Relaxed structures from a DFT study of EtOH adsorbed on bare GaN(10-10)

They can include metastable forms and reference structures, such as a clean host or a free molecule. Learned potentials proposed many of the starting structures, and made any amorphous part.

A slab (C2Ga48H6N48O), relaxed in r2SCAN+rVV10 with the first 48 atoms held:
105
Lattice="10.8451 0 0 -4.9375 9.0948 0 0 0 30" pbc="T T F"
N 8.517 0.959 5
N 0.464 2.475 5
N 3.256 3.991 5
N 6.048 5.507 5
N -2.005 7.022 5
N 0.787 8.538 5
Ga 1.319 0.9 5.248
Ga 4.111 2.416 5.248
Ga 6.903 3.932 5.249
Ga -1.15 5.448 5.248
Ga 1.642 6.963 5.248
Ga 4.434 8.479 5.248
Ga 6.825 0.746 5.797
Ga -1.228 2.262 5.797
Ga 1.564 3.777 5.797
Ga 4.356 5.293 5.797
Ga -3.697 6.809 5.797
Ga -0.904 8.325 5.797
N 3.105 0.939 5.881
N 5.897 2.455 5.882
N -2.155 3.97 5.882
N 0.637 5.486 5.881
N 3.429 7.002 5.881
N -4.624 8.518 5.881
N 7.118 0.207 7.729
N -0.935 1.723 7.729
N 1.857 3.238 7.729
N 4.649 4.754 7.729
N -3.404 6.27 7.729
N -0.612 7.786 7.729
Ga -0.011 0.02 7.779
Ga 2.781 1.536 7.779
Ga 5.574 3.052 7.779
Ga -2.48 4.567 7.779
Ga 0.313 6.083 7.779
Ga 3.105 7.599 7.779
N 1.699 0.199 8.649
Ga 8.215 1.515 8.622
N 4.491 1.715 8.649
Ga 0.163 3.03 8.622
N 7.283 3.232 8.65
Ga 2.955 4.546 8.622
N -0.769 4.747 8.649
Ga 5.747 6.062 8.622
N 2.023 6.262 8.649
Ga -2.306 7.577 8.622
N 4.815 7.778 8.649
Ga 0.486 9.093 8.622
Ga 1.4 0.753 10.509
N 8.518 0.957 10.479
Ga 4.186 2.279 10.504
N 0.471 2.475 10.481
Ga 6.974 3.802 10.496
N 3.266 3.996 10.48
Ga -1.075 5.311 10.506
N 6.049 5.506 10.471
Ga 1.721 6.815 10.511
N -2.015 7.017 10.48
Ga 4.515 8.331 10.507
N 0.784 8.532 10.481
Ga 6.808 0.767 11.336
Ga -1.237 2.288 11.335
Ga 1.558 3.814 11.348
Ga -0.931 8.349 11.349
N 3.098 0.967 11.4
N 5.899 2.48 11.405
N 8.668 3.984 11.408
Ga 4.355 5.34 11.377
N 0.617 5.508 11.405
Ga 7.111 6.835 11.38
N 3.412 7.032 11.395
N -4.64 8.549 11.392
N 7.128 0.172 13.24
N -0.913 1.697 13.239
N 1.876 3.216 13.246
N 4.669 4.751 13.224
N 7.431 6.254 13.229
N -0.602 7.755 13.249
Ga 2.792 1.502 13.334
Ga 5.518 3.037 13.274
Ga -2.44 4.608 13.276
Ga 0.337 6.053 13.342
Ga 3.161 7.545 13.335
Ga 5.914 9.041 13.328
Ga 5.336 0.135 13.867
Ga 8.184 1.571 13.868
Ga 0.095 3.178 13.867
Ga 2.901 4.692 13.88
Ga -2.399 7.706 13.881
N 1.698 0.203 14.121
N 4.497 1.717 14.131
N 7.296 3.207 14.108
N -0.778 4.743 14.14
N 2.027 6.261 14.129
Ga 5.695 6.137 14.206
N 4.817 7.784 14.151
H 7.087 3.563 15.05
O 6.081 5.206 15.748
H -3.354 7.587 16.231
H -2.363 6.1 16.442
C -3.181 6.702 16.856
C 6.393 5.87 16.954
H 5.561 6.516 17.269
H 6.517 5.104 17.729
H -2.868 7.072 17.836

A slab (C2Ga48H6N48O), relaxed in r2SCAN+rVV10 with the first 48 atoms held:
105
Lattice="10.8451 0 0 -4.9375 9.0948 0 0 0 30" pbc="T T F"
N 8.517 0.959 5
N 0.464 2.475 5
N 3.256 3.991 5
N 6.048 5.507 5
N -2.005 7.022 5
N 0.787 8.538 5
Ga 1.319 0.9 5.248
Ga 4.111 2.416 5.248
Ga 6.903 3.932 5.249
Ga -1.15 5.448 5.248
Ga 1.642 6.963 5.248
Ga 4.434 8.479 5.248
Ga 6.825 0.746 5.797
Ga -1.228 2.262 5.797
Ga 1.564 3.777 5.797
Ga 4.356 5.293 5.797
Ga -3.697 6.809 5.797
Ga -0.904 8.325 5.797
N 3.105 0.939 5.881
N 5.897 2.455 5.882
N -2.155 3.97 5.882
N 0.637 5.486 5.881
N 3.429 7.002 5.881
N -4.624 8.518 5.881
N 7.118 0.207 7.729
N -0.935 1.723 7.729
N 1.857 3.238 7.729
N 4.649 4.754 7.729
N -3.404 6.27 7.729
N -0.612 7.786 7.729
Ga -0.011 0.02 7.779
Ga 2.781 1.536 7.779
Ga 5.574 3.052 7.779
Ga -2.48 4.567 7.779
Ga 0.313 6.083 7.779
Ga 3.105 7.599 7.779
N 1.699 0.199 8.649
Ga 8.215 1.515 8.622
N 4.491 1.715 8.649
Ga 0.163 3.03 8.622
N 7.283 3.232 8.65
Ga 2.955 4.546 8.622
N -0.769 4.747 8.649
Ga 5.747 6.062 8.622
N 2.023 6.262 8.649
Ga -2.306 7.577 8.622
N 4.815 7.778 8.649
Ga 0.486 9.093 8.622
Ga 1.392 0.764 10.497
N 8.523 0.964 10.481
Ga 4.188 2.279 10.504
N 0.464 2.474 10.475
Ga 6.985 3.786 10.513
N 3.25 3.988 10.479
Ga -1.071 5.301 10.509
N 6.05 5.503 10.481
Ga 1.72 6.817 10.511
N -2.003 7.018 10.478
Ga 4.508 8.34 10.505
N 0.79 8.535 10.482
Ga 6.813 0.78 11.345
Ga 4.336 5.323 11.342
Ga -3.708 6.832 11.346
Ga -0.918 8.347 11.345
N 3.09 0.954 11.393
Ga -1.235 2.306 11.371
N 5.88 2.478 11.402
Ga 1.531 3.809 11.366
N -2.171 4.003 11.406
N 0.617 5.518 11.404
N 3.417 7.029 11.402
N -4.629 8.539 11.395
N 7.129 0.182 13.245
N -0.921 1.705 13.229
N 1.866 3.222 13.22
N 4.667 4.729 13.24
Ga 2.811 1.538 13.275
Ga 5.595 3.022 13.334
Ga -2.428 4.533 13.35
Ga 0.311 6.022 13.344
N -3.38 6.256 13.256
Ga 3.115 7.566 13.336
N -0.614 7.761 13.256
Ga 5.874 9.086 13.281
Ga 5.345 0.144 13.868
Ga 8.147 1.663 13.867
Ga 2.87 4.689 13.851
Ga 5.67 6.203 13.866
Ga -2.392 7.734 13.892
N 4.482 1.716 14.132
Ga 0.122 3.101 14.096
N 7.285 3.236 14.13
N 2.015 6.263 14.132
N 4.817 7.779 14.127
N 1.677 0.239 14.152
N -0.757 4.725 14.169
H 1.153 1.142 15.16
O 0.684 2.023 15.656
H 2.587 2.73 16.117
H 0.932 4.618 16.446
C 1.617 2.57 16.612
C 1.072 3.845 17.206
H 1.77 1.807 17.38
H 0.109 3.662 17.683
H 1.766 4.228 17.955

A slab (C2Ga48H6N48O), relaxed in r2SCAN+rVV10 with the first 48 atoms held:
105
Lattice="10.8451 0 0 -4.9375 9.0948 0 0 0 30" pbc="T T F"
N 8.517 0.959 5
N 0.464 2.475 5
N 3.256 3.991 5
N 6.048 5.507 5
N -2.005 7.022 5
N 0.787 8.538 5
Ga 1.319 0.9 5.248
Ga 4.111 2.416 5.248
Ga 6.903 3.932 5.249
Ga -1.15 5.448 5.248
Ga 1.642 6.963 5.248
Ga 4.434 8.479 5.248
Ga 6.825 0.746 5.797
Ga -1.228 2.262 5.797
Ga 1.564 3.777 5.797
Ga 4.356 5.293 5.797
Ga -3.697 6.809 5.797
Ga -0.904 8.325 5.797
N 3.105 0.939 5.881
N 5.897 2.455 5.882
N -2.155 3.97 5.882
N 0.637 5.486 5.881
N 3.429 7.002 5.881
N -4.624 8.518 5.881
N 7.118 0.207 7.729
N -0.935 1.723 7.729
N 1.857 3.238 7.729
N 4.649 4.754 7.729
N -3.404 6.27 7.729
N -0.612 7.786 7.729
Ga -0.011 0.02 7.779
Ga 2.781 1.536 7.779
Ga 5.574 3.052 7.779
Ga -2.48 4.567 7.779
Ga 0.313 6.083 7.779
Ga 3.105 7.599 7.779
N 1.699 0.199 8.649
Ga 8.215 1.515 8.622
N 4.491 1.715 8.649
Ga 0.163 3.03 8.622
N 7.283 3.232 8.65
Ga 2.955 4.546 8.622
N -0.769 4.747 8.649
Ga 5.747 6.062 8.622
N 2.023 6.262 8.649
Ga -2.306 7.577 8.622
N 4.815 7.778 8.649
Ga 0.486 9.093 8.622
Ga 1.394 0.764 10.504
N 8.516 0.959 10.471
Ga 4.188 2.267 10.511
N 0.458 2.471 10.474
Ga 6.982 3.783 10.508
N 3.25 3.984 10.483
Ga -1.067 5.303 10.508
N 6.047 5.503 10.479
Ga 1.716 6.825 10.506
N -1.997 7.024 10.48
Ga 4.505 8.35 10.495
N 0.799 8.545 10.486
Ga 4.337 5.314 11.336
Ga -3.705 6.835 11.333
Ga -0.911 8.362 11.35
Ga 6.827 0.792 11.385
N 3.084 0.961 11.406
Ga 9.584 2.296 11.368
N 5.88 2.482 11.395
Ga 1.534 3.8 11.357
N -2.171 4.005 11.387
N 0.629 5.514 11.403
N 3.43 7.029 11.408
N 6.2 8.529 11.402
N 9.907 1.711 13.195
N 4.656 4.719 13.24
N -3.381 6.245 13.236
N -0.595 7.761 13.248
Ga 0.026 0.062 13.266
N 7.142 0.202 13.253
Ga 2.8 1.507 13.344
Ga 5.626 2.998 13.332
N 1.86 3.207 13.257
Ga 8.386 4.495 13.324
Ga 0.321 6.042 13.34
Ga 3.051 7.578 13.277
Ga 5.362 0.144 13.882
Ga 0.065 3.144 13.919
Ga 2.864 4.679 13.871
Ga 5.718 6.113 13.865
Ga -2.377 7.726 13.868
N 1.684 0.195 14.14
N 4.492 1.714 14.127
N 7.284 3.236 14.136
N -0.773 4.746 14.127
N 2.028 6.263 14.136
N 4.83 7.75 14.106
Ga 8.182 1.602 14.178
H 4.652 8.108 15.051
O 8.805 0.835 15.746
H -0.384 2.11 15.857
C 9.666 1.626 16.505
H 0.158 0.031 17.042
H 9.138 2.471 16.97
C 10.396 0.794 17.536
H 0.212 1.415 18.144
H 9.674 0.302 18.19

A slab (C2Ga48H6N48O), relaxed in r2SCAN+rVV10 with the first 48 atoms held:
105
Lattice="10.8451 0 0 -4.9375 9.0948 0 0 0 30" pbc="T T F"
N 8.517 0.959 5
N 0.464 2.475 5
N 3.256 3.991 5
N 6.048 5.507 5
N -2.005 7.022 5
N 0.787 8.538 5
Ga 1.319 0.9 5.248
Ga 4.111 2.416 5.248
Ga 6.903 3.932 5.249
Ga -1.15 5.448 5.248
Ga 1.642 6.963 5.248
Ga 4.434 8.479 5.248
Ga 6.825 0.746 5.797
Ga -1.228 2.262 5.797
Ga 1.564 3.777 5.797
Ga 4.356 5.293 5.797
Ga -3.697 6.809 5.797
Ga -0.904 8.325 5.797
N 3.105 0.939 5.881
N 5.897 2.455 5.882
N -2.155 3.97 5.882
N 0.637 5.486 5.881
N 3.429 7.002 5.881
N -4.624 8.518 5.881
N 7.118 0.207 7.729
N -0.935 1.723 7.729
N 1.857 3.238 7.729
N 4.649 4.754 7.729
N -3.404 6.27 7.729
N -0.612 7.786 7.729
Ga -0.011 0.02 7.779
Ga 2.781 1.536 7.779
Ga 5.574 3.052 7.779
Ga -2.48 4.567 7.779
Ga 0.313 6.083 7.779
Ga 3.105 7.599 7.779
N 1.699 0.199 8.649
Ga 8.215 1.515 8.622
N 4.491 1.715 8.649
Ga 0.163 3.03 8.622
N 7.283 3.232 8.65
Ga 2.955 4.546 8.622
N -0.769 4.747 8.649
Ga 5.747 6.062 8.622
N 2.023 6.262 8.649
Ga -2.306 7.577 8.622
N 4.815 7.778 8.649
Ga 0.486 9.093 8.622
Ga 1.402 0.755 10.508
N 8.516 0.956 10.479
Ga 4.185 2.277 10.506
N 0.472 2.476 10.48
Ga 6.973 3.803 10.495
N 3.268 3.997 10.486
Ga -1.075 5.311 10.504
N 6.047 5.506 10.472
Ga 1.72 6.814 10.511
N -2.011 7.018 10.475
Ga 4.514 8.33 10.507
N 0.781 8.531 10.483
Ga 6.806 0.767 11.336
Ga -1.237 2.287 11.333
Ga 1.557 3.814 11.35
N 3.098 0.966 11.403
N 5.898 2.481 11.408
N 8.669 3.982 11.402
Ga 4.358 5.34 11.385
N 0.616 5.508 11.406
Ga 7.115 6.843 11.368
N 3.411 7.029 11.395
Ga -0.935 8.347 11.357
N -4.64 8.552 11.387
N 7.124 0.171 13.24
N -0.912 1.697 13.236
N 1.874 3.213 13.248
N 7.438 6.258 13.196
Ga 2.789 1.495 13.34
Ga 5.519 3.03 13.277
Ga -2.443 4.609 13.266
N 4.673 4.749 13.252
Ga 0.331 6.055 13.344
Ga 3.157 7.545 13.332
N -0.608 7.754 13.256
Ga 5.917 9.043 13.324
Ga 5.333 0.131 13.871
Ga 8.187 1.565 13.865
Ga 0.092 3.179 13.867
Ga 2.893 4.692 13.882
Ga -2.404 7.691 13.918
N 1.695 0.198 14.127
N 4.496 1.715 14.136
N 7.298 3.202 14.106
N -0.784 4.742 14.141
N 2.023 6.261 14.127
N 4.815 7.783 14.136
Ga 5.713 6.149 14.178
H 7.12 3.56 15.051
O 6.332 5.378 15.746
H -2.855 6.65 15.864
C 7.193 6.166 16.509
H -2.318 4.567 17.044
H 6.665 7.01 16.976
C 7.919 5.328 17.539
H 7.194 4.835 18.189
H -2.267 5.945 18.153

A slab (C2Ga48H6N48O), relaxed in r2SCAN+rVV10 with the first 48 atoms held:
105
Lattice="10.8451 0 0 -4.9375 9.0948 0 0 0 30" pbc="T T F"
N 8.517 0.959 5
N 0.464 2.475 5
N 3.256 3.991 5
N 6.048 5.507 5
N -2.005 7.022 5
N 0.787 8.538 5
Ga 1.319 0.9 5.248
Ga 4.111 2.416 5.248
Ga 6.903 3.932 5.249
Ga -1.15 5.448 5.248
Ga 1.642 6.963 5.248
Ga 4.434 8.479 5.248
Ga 6.825 0.746 5.797
Ga -1.228 2.262 5.797
Ga 1.564 3.777 5.797
Ga 4.356 5.293 5.797
Ga -3.697 6.809 5.797
Ga -0.904 8.325 5.797
N 3.105 0.939 5.881
N 5.897 2.455 5.882
N -2.155 3.97 5.882
N 0.637 5.486 5.881
N 3.429 7.002 5.881
N -4.624 8.518 5.881
N 7.118 0.207 7.729
N -0.935 1.723 7.729
N 1.857 3.238 7.729
N 4.649 4.754 7.729
N -3.404 6.27 7.729
N -0.612 7.786 7.729
Ga -0.011 0.02 7.779
Ga 2.781 1.536 7.779
Ga 5.574 3.052 7.779
Ga -2.48 4.567 7.779
Ga 0.313 6.083 7.779
Ga 3.105 7.599 7.779
N 1.699 0.199 8.649
Ga 8.215 1.515 8.622
N 4.491 1.715 8.649
Ga 0.163 3.03 8.622
N 7.283 3.232 8.65
Ga 2.955 4.546 8.622
N -0.769 4.747 8.649
Ga 5.747 6.062 8.622
N 2.023 6.262 8.649
Ga -2.306 7.577 8.622
N 4.815 7.778 8.649
Ga 0.486 9.093 8.622
Ga 1.389 0.77 10.495
N 8.528 0.966 10.485
Ga 4.186 2.28 10.504
N 0.463 2.474 10.471
Ga 6.98 3.783 10.512
N 3.25 3.987 10.474
Ga -1.071 5.298 10.507
N 6.042 5.5 10.484
Ga 1.725 6.819 10.508
N -2.006 7.018 10.479
Ga 4.508 8.341 10.506
N 0.795 8.539 10.48
Ga 6.818 0.783 11.35
Ga 7.129 6.83 11.336
Ga -0.913 8.35 11.333
N 3.084 0.95 11.402
Ga -1.226 2.308 11.385
N 5.876 2.476 11.406
Ga 1.531 3.811 11.368
N 8.672 3.997 11.395
Ga 4.326 5.316 11.357
N 0.621 5.52 11.387
N 3.421 7.03 11.403
N -4.624 8.544 11.408
N 7.135 0.181 13.248
N 1.853 3.227 13.195
N 7.448 6.234 13.24
N -0.589 7.76 13.236
Ga 2.818 1.577 13.266
N -0.911 1.717 13.252
Ga 5.592 3.023 13.344
Ga -2.427 4.513 13.332
N 4.652 4.722 13.257
Ga 0.333 6.011 13.324
Ga 3.112 7.558 13.34
Ga 5.843 9.093 13.276
Ga 5.352 0.147 13.868
Ga 8.154 1.66 13.882
Ga 2.857 4.659 13.919
Ga 5.656 6.194 13.871
Ga -2.335 7.629 13.865
N 1.714 0.17 14.106
N 4.476 1.71 14.141
N 7.284 3.23 14.127
N -0.769 4.752 14.136
N 2.019 6.261 14.127
N 4.82 7.779 14.136
Ga 0.128 3.117 14.177
H 1.536 0.529 15.051
O 0.75 2.349 15.746
H 2.412 3.615 15.86
C 1.61 3.14 16.506
H 1.083 3.99 16.962
H 2.933 1.539 17.061
C 2.329 2.309 17.546
H 1.6 1.827 18.2
H 2.991 2.929 18.154

A slab (C2Ga48H6N48O), relaxed in r2SCAN+rVV10 with the first 48 atoms held:
105
Lattice="10.8451 0 0 -4.9375 9.0948 0 0 0 30" pbc="T T F"
N 8.517 0.959 5
N 0.464 2.475 5
N 3.256 3.991 5
N 6.048 5.507 5
N -2.005 7.022 5
N 0.787 8.538 5
Ga 1.319 0.9 5.248
Ga 4.111 2.416 5.248
Ga 6.903 3.932 5.249
Ga -1.15 5.448 5.248
Ga 1.642 6.963 5.248
Ga 4.434 8.479 5.248
Ga 6.825 0.746 5.797
Ga -1.228 2.262 5.797
Ga 1.564 3.777 5.797
Ga 4.356 5.293 5.797
Ga -3.697 6.809 5.797
Ga -0.904 8.325 5.797
N 3.105 0.939 5.881
N 5.897 2.455 5.882
N -2.155 3.97 5.882
N 0.637 5.486 5.881
N 3.429 7.002 5.881
N -4.624 8.518 5.881
N 7.118 0.207 7.729
N -0.935 1.723 7.729
N 1.857 3.238 7.729
N 4.649 4.754 7.729
N -3.404 6.27 7.729
N -0.612 7.786 7.729
Ga -0.011 0.02 7.779
Ga 2.781 1.536 7.779
Ga 5.574 3.052 7.779
Ga -2.48 4.567 7.779
Ga 0.313 6.083 7.779
Ga 3.105 7.599 7.779
N 1.699 0.199 8.649
Ga 8.215 1.515 8.622
N 4.491 1.715 8.649
Ga 0.163 3.03 8.622
N 7.283 3.232 8.65
Ga 2.955 4.546 8.622
N -0.769 4.747 8.649
Ga 5.747 6.062 8.622
N 2.023 6.262 8.649
Ga -2.306 7.577 8.622
N 4.815 7.778 8.649
Ga 0.486 9.093 8.622
Ga 1.395 0.761 10.494
N 8.516 0.952 10.481
Ga 4.191 2.271 10.505
N 0.466 2.476 10.48
Ga 6.973 3.794 10.506
N 3.262 3.989 10.483
Ga -1.073 5.31 10.505
N 6.051 5.512 10.479
Ga 1.72 6.828 10.509
N -2.003 7.02 10.472
Ga 4.513 8.331 10.505
N 0.778 8.537 10.483
Ga 9.593 2.298 11.336
Ga 1.547 3.822 11.339
Ga 6.801 0.774 11.351
N 3.084 0.955 11.398
N 5.881 2.48 11.405
N 8.673 3.995 11.389
Ga 4.349 5.329 11.358
N 0.623 5.518 11.398
Ga -3.693 6.835 11.375
N 3.418 7.03 11.405
Ga -0.932 8.334 11.381
N -4.625 8.546 11.396
N -0.918 1.693 13.236
N 1.873 3.211 13.24
N -3.392 6.261 13.223
N -0.626 7.77 13.247
N 7.127 0.18 13.251
Ga 2.833 1.524 13.269
Ga 5.589 3.023 13.34
Ga 8.365 4.55 13.309
N 4.667 4.735 13.258
Ga 0.325 6.079 13.332
Ga 3.128 7.57 13.341
Ga 5.881 9.061 13.267
Ga 0.075 3.191 13.836
Ga 5.334 0.125 13.886
Ga 8.135 1.658 13.867
Ga 2.877 4.696 13.872
Ga 5.693 6.202 13.921
N 1.71 0.188 14.084
N 4.486 1.714 14.136
N 7.288 3.233 14.125
N -0.778 4.754 14.099
N 2.022 6.266 14.129
N 4.822 7.788 14.142
Ga -2.314 7.552 14.19
H 1.587 0.404 15.075
H 6.65 5.25 15.734
O -2.221 7.357 15.982
H -1.872 5.349 16.378
C 6.878 5.784 16.676
C -2.495 6.186 16.717
H 6.232 6.656 16.794
H 6.638 5.058 17.456
H -2.228 6.396 17.761

A slab (C2Ga48H6N48O), relaxed in r2SCAN+rVV10 with the first 48 atoms held:
105
Lattice="10.8451 0 0 -4.9375 9.0948 0 0 0 30" pbc="T T F"
N 8.517 0.959 5
N 0.464 2.475 5
N 3.256 3.991 5
N 6.048 5.507 5
N -2.005 7.022 5
N 0.787 8.538 5
Ga 1.319 0.9 5.248
Ga 4.111 2.416 5.248
Ga 6.903 3.932 5.249
Ga -1.15 5.448 5.248
Ga 1.642 6.963 5.248
Ga 4.434 8.479 5.248
Ga 6.825 0.746 5.797
Ga -1.228 2.262 5.797
Ga 1.564 3.777 5.797
Ga 4.356 5.293 5.797
Ga -3.697 6.809 5.797
Ga -0.904 8.325 5.797
N 3.105 0.939 5.881
N 5.897 2.455 5.882
N -2.155 3.97 5.882
N 0.637 5.486 5.881
N 3.429 7.002 5.881
N -4.624 8.518 5.881
N 7.118 0.207 7.729
N -0.935 1.723 7.729
N 1.857 3.238 7.729
N 4.649 4.754 7.729
N -3.404 6.27 7.729
N -0.612 7.786 7.729
Ga -0.011 0.02 7.779
Ga 2.781 1.536 7.779
Ga 5.574 3.052 7.779
Ga -2.48 4.567 7.779
Ga 0.313 6.083 7.779
Ga 3.105 7.599 7.779
N 1.699 0.199 8.649
Ga 8.215 1.515 8.622
N 4.491 1.715 8.649
Ga 0.163 3.03 8.622
N 7.283 3.232 8.65
Ga 2.955 4.546 8.622
N -0.769 4.747 8.649
Ga 5.747 6.062 8.622
N 2.023 6.262 8.649
Ga -2.306 7.577 8.622
N 4.815 7.778 8.649
Ga 0.486 9.093 8.622
Ga 1.396 0.762 10.494
N 8.516 0.952 10.48
Ga 4.191 2.271 10.506
N 0.467 2.477 10.48
Ga 6.973 3.793 10.506
N 3.263 3.99 10.485
Ga -1.073 5.309 10.506
N 6.049 5.51 10.476
Ga 1.721 6.827 10.51
N -2.003 7.021 10.471
Ga 4.512 8.331 10.505
N 0.778 8.537 10.486
Ga 9.594 2.298 11.336
Ga 1.547 3.824 11.341
Ga 6.802 0.774 11.351
N 3.085 0.954 11.399
N 5.88 2.479 11.405
N 8.673 3.993 11.387
Ga 4.351 5.33 11.363
N 0.622 5.519 11.4
Ga -3.698 6.835 11.368
N 3.419 7.029 11.405
Ga -0.932 8.332 11.383
N -4.626 8.547 11.392
N 7.131 0.178 13.25
N -0.917 1.69 13.235
N 1.874 3.212 13.241
N -3.394 6.26 13.203
Ga 2.835 1.527 13.267
Ga 5.589 3.023 13.343
Ga 8.364 4.55 13.306
N 4.67 4.735 13.263
Ga 0.326 6.074 13.337
Ga 3.133 7.566 13.343
N -0.626 7.769 13.26
Ga 5.88 9.058 13.263
Ga 0.075 3.189 13.837
Ga 5.34 0.128 13.883
Ga 8.137 1.658 13.867
Ga 2.88 4.696 13.876
Ga 5.707 6.19 13.946
N 1.71 0.191 14.082
N 4.486 1.712 14.137
N 7.288 3.232 14.124
N -0.779 4.751 14.097
N 2.023 6.266 14.13
N 4.829 7.781 14.136
Ga -2.325 7.551 14.165
H 1.579 0.405 15.071
H 6.708 6.028 15.876
O -2.39 7.189 15.947
H -2.625 5.138 16.105
C -3.112 6.083 16.38
C 7.478 6.158 17.868
H 6.934 7.069 18.119
H 6.901 5.295 18.206
H -2.412 6.171 18.396
